Relaxed structures from a DFT study of Ru(cymene)(chd) adsorbed on Ru(10-11)

They can include metastable forms and reference structures, such as a clean host or a free molecule. Learned potentials proposed many of the starting structures, and made any amorphous part.

A slab (C16H22Ru97), relaxed in rev-vdW-DF2 with the first 48 atoms held:
135
Lattice="12.7002 0 0 -2.2867 12.4927 0 0 0 27.5" pbc="T T F"
Ru -0.196 1.928 6
Ru 6.154 1.928 6
Ru 1.54 4.01 6
Ru 7.89 4.01 6
Ru 3.275 6.092 6
Ru 9.625 6.092 6
Ru -1.339 8.174 6
Ru 5.011 8.174 6
Ru 0.396 10.256 6
Ru 6.746 10.256 6
Ru 2.132 12.338 6
Ru 8.482 12.338 6
Ru 2.401 1.528 6.343
Ru 8.751 1.528 6.343
Ru 4.136 3.61 6.343
Ru 10.486 3.61 6.343
Ru -0.478 5.692 6.343
Ru 5.872 5.692 6.343
Ru 1.257 7.774 6.343
Ru 7.607 7.774 6.343
Ru 2.993 9.856 6.343
Ru 9.343 9.856 6.343
Ru -1.622 11.938 6.343
Ru 4.728 11.938 6.343
Ru 4.419 1.61 8.058
Ru 10.769 1.61 8.058
Ru -0.196 3.692 8.058
Ru 6.154 3.692 8.058
Ru 1.54 5.774 8.058
Ru 7.89 5.774 8.058
Ru 3.275 7.856 8.058
Ru 9.625 7.856 8.058
Ru -1.339 9.939 8.058
Ru 5.011 9.939 8.058
Ru 0.396 12.021 8.058
Ru 6.746 12.021 8.058
Ru 0.665 1.21 8.401
Ru 7.015 1.21 8.401
Ru 2.401 3.292 8.401
Ru 8.751 3.292 8.401
Ru 4.136 5.374 8.401
Ru 10.486 5.374 8.401
Ru -0.478 7.456 8.401
Ru 5.872 7.456 8.401
Ru 1.257 9.539 8.401
Ru 7.607 9.539 8.401
Ru 2.993 11.621 8.401
Ru 9.343 11.621 8.401
Ru 2.673 1.301 10.147
Ru 9.023 1.298 10.148
Ru 4.416 3.383 10.148
Ru 10.755 3.38 10.146
Ru 7.879 7.547 10.146
Ru 5.003 11.712 10.149
Ru -0.205 5.463 10.156
Ru 6.147 5.461 10.15
Ru 1.532 7.538 10.155
Ru 3.267 9.627 10.155
Ru 9.623 9.64 10.161
Ru -1.349 11.698 10.174
Ru 5.269 0.895 10.479
Ru 11.632 0.871 10.495
Ru 0.658 2.984 10.472
Ru 7.007 2.982 10.475
Ru 2.394 5.061 10.477
Ru 8.743 5.064 10.477
Ru 4.128 7.144 10.479
Ru 10.473 7.164 10.489
Ru -0.493 9.221 10.483
Ru 5.861 9.225 10.478
Ru 1.238 11.312 10.489
Ru 7.623 11.307 10.493
Ru 0.986 1.002 12.123
Ru 7.303 0.963 12.144
Ru 9.043 3.047 12.143
Ru 2.707 3.054 12.138
Ru 4.439 5.125 12.144
Ru 10.786 5.118 12.132
Ru -0.167 7.181 12.139
Ru 6.159 7.205 12.143
Ru 1.58 9.272 12.131
Ru 7.87 9.268 12.129
Ru 3.292 11.363 12.146
Ru 9.633 11.37 12.222
Ru 3.576 0.623 12.411
Ru 9.86 0.592 12.411
Ru 5.275 2.673 12.426
Ru 11.603 2.669 12.41
Ru 0.663 4.725 12.428
Ru 7.005 4.746 12.426
Ru 2.41 6.813 12.431
Ru 8.715 6.798 12.411
Ru 4.135 8.91 12.432
Ru 5.858 10.995 12.421
Ru 10.485 8.856 12.513
Ru -0.367 11.007 12.55
H -0.707 7.037 14.138
H 0.183 1.547 14.335
C 9.595 10.989 14.488
C 9.899 9.521 14.573
C -0.366 10.073 14.613
C -1.412 9.033 14.668
C -0.669 11.514 14.668
H 8.569 11.264 14.755
H 9.661 6.743 14.897
H 9.073 8.871 14.861
H 0.647 9.778 14.884
C -2.052 11.935 14.894
H 0.12 12.182 15.024
C -1.03 7.603 15.072
C -0.061 0.879 15.199
H 11.575 1.032 15.431
H 1.107 7.867 15.487
C 10.497 6.797 15.619
H 10.813 5.761 15.814
H 0.557 1.231 16.04
C 0.193 7.513 15.987
H 0.365 6.46 16.256
Ru -1.881 10.505 16.41
H 10.12 7.236 16.556
H 0.043 8.097 16.907
H 8.349 9.979 17.673
H 9.229 12.341 17.859
C 9.396 10.118 17.965
C 9.869 11.472 18.035
H 1.36 0.092 18.094
H 0.386 10.409 18.103
C -0.705 10.358 18.2
C -1.414 11.609 18.154
H 9.722 8.071 18.535
H -0.704 8.312 18.895
C 9.949 9.077 18.922
C -1.231 9.255 19.106
H 9.422 9.152 19.891
H -0.989 9.507 20.155

A slab (C16H22Ru97), relaxed in rev-vdW-DF2 with the first 48 atoms held:
135
Lattice="12.7002 0 0 -2.2867 12.4927 0 0 0 27.5" pbc="T T F"
Ru -0.196 1.928 6
Ru 6.154 1.928 6
Ru 1.54 4.01 6
Ru 7.89 4.01 6
Ru 3.275 6.092 6
Ru 9.625 6.092 6
Ru -1.339 8.174 6
Ru 5.011 8.174 6
Ru 0.396 10.256 6
Ru 6.746 10.256 6
Ru 2.132 12.338 6
Ru 8.482 12.338 6
Ru 2.401 1.528 6.343
Ru 8.751 1.528 6.343
Ru 4.136 3.61 6.343
Ru 10.486 3.61 6.343
Ru -0.478 5.692 6.343
Ru 5.872 5.692 6.343
Ru 1.257 7.774 6.343
Ru 7.607 7.774 6.343
Ru 2.993 9.856 6.343
Ru 9.343 9.856 6.343
Ru -1.622 11.938 6.343
Ru 4.728 11.938 6.343
Ru 4.419 1.61 8.058
Ru 10.769 1.61 8.058
Ru -0.196 3.692 8.058
Ru 6.154 3.692 8.058
Ru 1.54 5.774 8.058
Ru 7.89 5.774 8.058
Ru 3.275 7.856 8.058
Ru 9.625 7.856 8.058
Ru -1.339 9.939 8.058
Ru 5.011 9.939 8.058
Ru 0.396 12.021 8.058
Ru 6.746 12.021 8.058
Ru 0.665 1.21 8.401
Ru 7.015 1.21 8.401
Ru 2.401 3.292 8.401
Ru 8.751 3.292 8.401
Ru 4.136 5.374 8.401
Ru 10.486 5.374 8.401
Ru -0.478 7.456 8.401
Ru 5.872 7.456 8.401
Ru 1.257 9.539 8.401
Ru 7.607 9.539 8.401
Ru 2.993 11.621 8.401
Ru 9.343 11.621 8.401
Ru 2.671 1.301 10.146
Ru 4.402 3.382 10.147
Ru 10.761 3.382 10.149
Ru -0.206 5.462 10.149
Ru 7.892 7.539 10.145
Ru -1.347 11.714 10.145
Ru 9.023 1.3 10.152
Ru 6.149 5.462 10.154
Ru 1.53 7.549 10.155
Ru 3.271 9.626 10.171
Ru 9.621 9.628 10.152
Ru 4.998 11.704 10.18
Ru 5.281 0.873 10.501
Ru 11.619 0.897 10.476
Ru 0.655 2.986 10.476
Ru 7.004 2.975 10.48
Ru 2.392 5.074 10.483
Ru 8.745 5.061 10.478
Ru 10.483 7.144 10.479
Ru 4.128 7.159 10.483
Ru -0.486 9.226 10.478
Ru 5.866 9.24 10.477
Ru 1.269 11.303 10.493
Ru 7.585 11.313 10.489
Ru 0.95 0.968 12.143
Ru 7.339 0.981 12.149
Ru 2.694 3.054 12.145
Ru 9.054 3.056 12.136
Ru 4.448 5.125 12.139
Ru 10.783 5.125 12.145
Ru -0.191 7.201 12.141
Ru 6.193 7.189 12.127
Ru 1.503 9.276 12.139
Ru 7.938 9.271 12.131
Ru 9.641 11.365 12.144
Ru 3.262 11.387 12.223
Ru 3.505 0.606 12.412
Ru 9.929 0.605 12.419
Ru 5.254 2.678 12.412
Ru 11.622 2.671 12.423
Ru 0.64 4.737 12.425
Ru 7.009 4.743 12.43
Ru 2.379 6.788 12.427
Ru 8.748 6.822 12.429
Ru 10.485 8.913 12.433
Ru -0.505 11.011 12.418
Ru 4.157 8.825 12.502
Ru 5.939 10.951 12.487
H 7.306 1.289 14.115
H 2.295 7.267 14.481
C 2.743 10.107 14.527
C 3.195 11.496 14.499
C 3.662 8.976 14.639
C 5.091 9.327 14.589
H 1.666 9.92 14.631
C 5.553 10.726 14.729
H 2.427 12.245 14.713
H 5.824 8.553 14.825
H 9.462 0.464 14.946
C 4.578 11.808 14.886
C 7.296 0.746 15.124
H 3.966 6.875 15.068
C 3.165 7.624 15.105
H 6.577 10.871 15.079
H 5.292 1.562 15.521
C 8.719 0.879 15.655
H 8.969 1.94 15.794
C 6.307 1.574 15.947
H 6.639 2.623 15.96
H 2.749 7.661 16.125
Ru 4.052 10.396 16.397
H 8.838 0.357 16.617
H 6.257 1.21 16.983
H 1.532 10.081 17.681
H 6.278 9.655 17.938
C 2.593 10.001 17.946
C 5.196 9.762 18.081
H 4.798 7.659 18.181
C 3.286 11.23 18.199
H 2.797 12.206 18.215
H 2.491 7.87 18.276
C 4.706 11.098 18.291
H 5.354 11.971 18.395
C 4.513 8.572 18.73
C 2.983 8.751 18.718
H 2.587 8.826 19.748
H 4.891 8.438 19.76

A slab (C16H22Ru97), relaxed in rev-vdW-DF2 with the first 48 atoms held:
135
Lattice="12.7002 0 0 -2.2867 12.4927 0 0 0 27.5" pbc="T T F"
Ru -0.196 1.928 6
Ru 6.154 1.928 6
Ru 1.54 4.01 6
Ru 7.89 4.01 6
Ru 3.275 6.092 6
Ru 9.625 6.092 6
Ru -1.339 8.174 6
Ru 5.011 8.174 6
Ru 0.396 10.256 6
Ru 6.746 10.256 6
Ru 2.132 12.338 6
Ru 8.482 12.338 6
Ru 2.401 1.528 6.343
Ru 8.751 1.528 6.343
Ru 4.136 3.61 6.343
Ru 10.486 3.61 6.343
Ru -0.478 5.692 6.343
Ru 5.872 5.692 6.343
Ru 1.257 7.774 6.343
Ru 7.607 7.774 6.343
Ru 2.993 9.856 6.343
Ru 9.343 9.856 6.343
Ru -1.622 11.938 6.343
Ru 4.728 11.938 6.343
Ru 4.419 1.61 8.058
Ru 10.769 1.61 8.058
Ru -0.196 3.692 8.058
Ru 6.154 3.692 8.058
Ru 1.54 5.774 8.058
Ru 7.89 5.774 8.058
Ru 3.275 7.856 8.058
Ru 9.625 7.856 8.058
Ru -1.339 9.939 8.058
Ru 5.011 9.939 8.058
Ru 0.396 12.021 8.058
Ru 6.746 12.021 8.058
Ru 0.665 1.21 8.401
Ru 7.015 1.21 8.401
Ru 2.401 3.292 8.401
Ru 8.751 3.292 8.401
Ru 4.136 5.374 8.401
Ru 10.486 5.374 8.401
Ru -0.478 7.456 8.401
Ru 5.872 7.456 8.401
Ru 1.257 9.539 8.401
Ru 7.607 9.539 8.401
Ru 2.993 11.621 8.401
Ru 9.343 11.621 8.401
Ru 2.68 1.301 10.148
Ru 9.02 1.298 10.146
Ru 6.143 5.465 10.147
Ru 3.267 9.63 10.149
Ru -1.35 11.712 10.147
Ru 5.001 11.709 10.147
Ru 4.411 3.379 10.15
Ru 10.76 3.381 10.156
Ru -0.204 5.457 10.155
Ru 1.531 7.545 10.155
Ru 7.887 7.557 10.161
Ru 9.615 9.617 10.173
Ru 5.271 0.9 10.475
Ru 11.622 0.902 10.471
Ru 0.658 2.979 10.478
Ru 7.008 2.982 10.477
Ru 2.392 5.062 10.479
Ru 8.737 5.082 10.489
Ru 4.125 7.142 10.478
Ru 10.472 7.14 10.484
Ru -0.498 9.229 10.49
Ru 5.887 9.225 10.493
Ru 1.247 11.306 10.479
Ru 7.609 11.282 10.495
Ru 0.971 0.972 12.138
Ru 7.307 0.965 12.143
Ru 2.703 3.043 12.144
Ru 9.05 3.036 12.133
Ru 4.423 5.123 12.143
Ru 10.798 5.1 12.14
Ru -0.157 7.19 12.131
Ru 6.135 7.186 12.129
Ru 1.556 9.282 12.147
Ru 3.28 11.373 12.144
Ru 9.664 11.413 12.121
Ru 7.894 9.287 12.22
Ru 3.539 0.591 12.426
Ru 9.868 0.587 12.409
Ru 11.627 2.643 12.428
Ru 5.269 2.664 12.426
Ru 0.674 4.732 12.431
Ru 6.979 4.716 12.411
Ru 2.399 6.828 12.432
Ru 4.122 8.913 12.421
Ru -0.447 11.034 12.411
Ru 5.836 11.002 12.41
Ru 8.749 6.774 12.514
Ru 10.595 8.926 12.551
H 10.274 4.971 14.151
H 8.824 11.962 14.329
C 7.84 8.904 14.482
C 8.155 7.438 14.574
C 10.586 8.006 14.618
C 9.546 6.96 14.672
H 6.812 9.172 14.747
C 10.273 9.446 14.665
H 7.934 4.657 14.886
H 7.332 6.783 14.862
H -1.1 7.719 14.894
C 8.886 9.858 14.888
H -1.645 10.121 15.022
C 9.935 5.532 15.081
C 8.578 11.293 15.191
H 7.511 11.438 15.416
H -0.636 5.817 15.524
C 8.762 4.718 15.617
H 9.084 3.685 15.816
C 11.147 5.454 16.011
H 9.187 11.649 16.036
H 11.325 4.402 16.282
Ru 9.068 8.436 16.409
H 8.371 5.155 16.549
H 10.979 6.036 16.929
H 6.61 7.858 17.676
H 7.43 10.242 17.843
C 7.653 8.026 17.968
C 8.092 9.392 18.026
H -1.366 8.409 18.104
C 9.505 9.565 18.144
H 9.968 10.553 18.076
C 10.246 8.332 18.201
H 8.042 5.99 18.538
H 10.302 6.299 18.933
C 8.233 7.003 18.928
C 9.745 7.229 19.122
H 7.697 7.059 19.893
H 9.969 7.508 20.168

A slab (C16H22Ru97), relaxed in rev-vdW-DF2 with the first 48 atoms held:
135
Lattice="12.7002 0 0 -2.2867 12.4927 0 0 0 27.5" pbc="T T F"
Ru -0.196 1.928 6
Ru 6.154 1.928 6
Ru 1.54 4.01 6
Ru 7.89 4.01 6
Ru 3.275 6.092 6
Ru 9.625 6.092 6
Ru -1.339 8.174 6
Ru 5.011 8.174 6
Ru 0.396 10.256 6
Ru 6.746 10.256 6
Ru 2.132 12.338 6
Ru 8.482 12.338 6
Ru 2.401 1.528 6.343
Ru 8.751 1.528 6.343
Ru 4.136 3.61 6.343
Ru 10.486 3.61 6.343
Ru -0.478 5.692 6.343
Ru 5.872 5.692 6.343
Ru 1.257 7.774 6.343
Ru 7.607 7.774 6.343
Ru 2.993 9.856 6.343
Ru 9.343 9.856 6.343
Ru -1.622 11.938 6.343
Ru 4.728 11.938 6.343
Ru 4.419 1.61 8.058
Ru 10.769 1.61 8.058
Ru -0.196 3.692 8.058
Ru 6.154 3.692 8.058
Ru 1.54 5.774 8.058
Ru 7.89 5.774 8.058
Ru 3.275 7.856 8.058
Ru 9.625 7.856 8.058
Ru -1.339 9.939 8.058
Ru 5.011 9.939 8.058
Ru 0.396 12.021 8.058
Ru 6.746 12.021 8.058
Ru 0.665 1.21 8.401
Ru 7.015 1.21 8.401
Ru 2.401 3.292 8.401
Ru 8.751 3.292 8.401
Ru 4.136 5.374 8.401
Ru 10.486 5.374 8.401
Ru -0.478 7.456 8.401
Ru 5.872 7.456 8.401
Ru 1.257 9.539 8.401
Ru 7.607 9.539 8.401
Ru 2.993 11.621 8.401
Ru 9.343 11.621 8.401
Ru 9.026 1.304 10.137
Ru 4.41 3.387 10.149
Ru 10.758 3.38 10.139
Ru -0.206 5.46 10.148
Ru 5.003 11.712 10.148
Ru 2.668 1.301 10.153
Ru 6.148 5.462 10.151
Ru 1.537 7.548 10.154
Ru 7.875 7.543 10.151
Ru 3.264 9.624 10.154
Ru 9.621 9.634 10.155
Ru -1.352 11.709 10.193
Ru 5.26 0.894 10.476
Ru 11.623 0.892 10.489
Ru 0.656 2.97 10.49
Ru 7.01 2.978 10.474
Ru 2.394 5.065 10.483
Ru 8.749 5.061 10.475
Ru 4.133 7.143 10.48
Ru 10.479 7.155 10.475
Ru -0.499 9.235 10.477
Ru 5.866 9.227 10.485
Ru 1.232 11.32 10.481
Ru 7.617 11.313 10.494
Ru 7.307 0.958 12.142
Ru 2.717 3.072 12.137
Ru 9.034 3.057 12.146
Ru 4.447 5.127 12.145
Ru 10.793 5.128 12.144
Ru -0.162 7.199 12.135
Ru 6.168 7.196 12.147
Ru 1.548 9.294 12.149
Ru 7.889 9.268 12.137
Ru 3.299 11.358 12.138
Ru 0.975 0.999 12.194
Ru 9.619 11.344 12.227
Ru 3.615 0.585 12.405
Ru 9.845 0.594 12.435
Ru 5.289 2.664 12.414
Ru 7.011 4.743 12.428
Ru 0.663 4.77 12.423
Ru 2.396 6.834 12.43
Ru 8.747 6.801 12.412
Ru 10.504 8.823 12.41
Ru 4.12 8.907 12.429
Ru 5.837 10.987 12.418
Ru 11.61 2.695 12.454
Ru -0.449 10.983 12.572
C 11.508 0.016 14.142
C 12.458 1.169 14.147
H 8.226 9.535 14.069
H 2.834 2.396 14.324
H 10.465 0.279 14.459
C 1.172 0.961 14.549
H 12.021 2.156 14.471
C 9.68 11.131 14.47
C -0.606 12.07 14.598
C -1.556 10.951 14.656
C 2.02 2.113 15.034
C 8.689 10.063 14.968
H 10.093 8.383 15.101
H -1.203 10.022 15.099
H 6.865 11.274 15.058
H 0.375 11.92 15.058
H 1.402 3.008 15.195
C 9.357 8.921 15.729
C 7.473 10.618 15.705
H 2.528 1.85 15.977
H 8.596 8.183 16.02
H 6.824 9.786 16.016
Ru 0.018 0.047 16.168
H 9.866 9.284 16.634
H 7.776 11.192 16.591
H 10.812 1.87 17.202
C 11.477 1.091 17.595
H 0.561 2.44 17.568
C 0.16 1.44 17.749
C 1.019 0.327 18.009
H 2.105 0.438 18.048
C -1.944 11.549 18.049
H -1.301 10.66 18.051
H 7.556 12.351 18.286
H 8.938 10.493 18.497
C 10.851 0.151 18.614
C 9.458 11.407 18.826
H 10.71 0.699 19.564
H 9.681 11.257 19.898
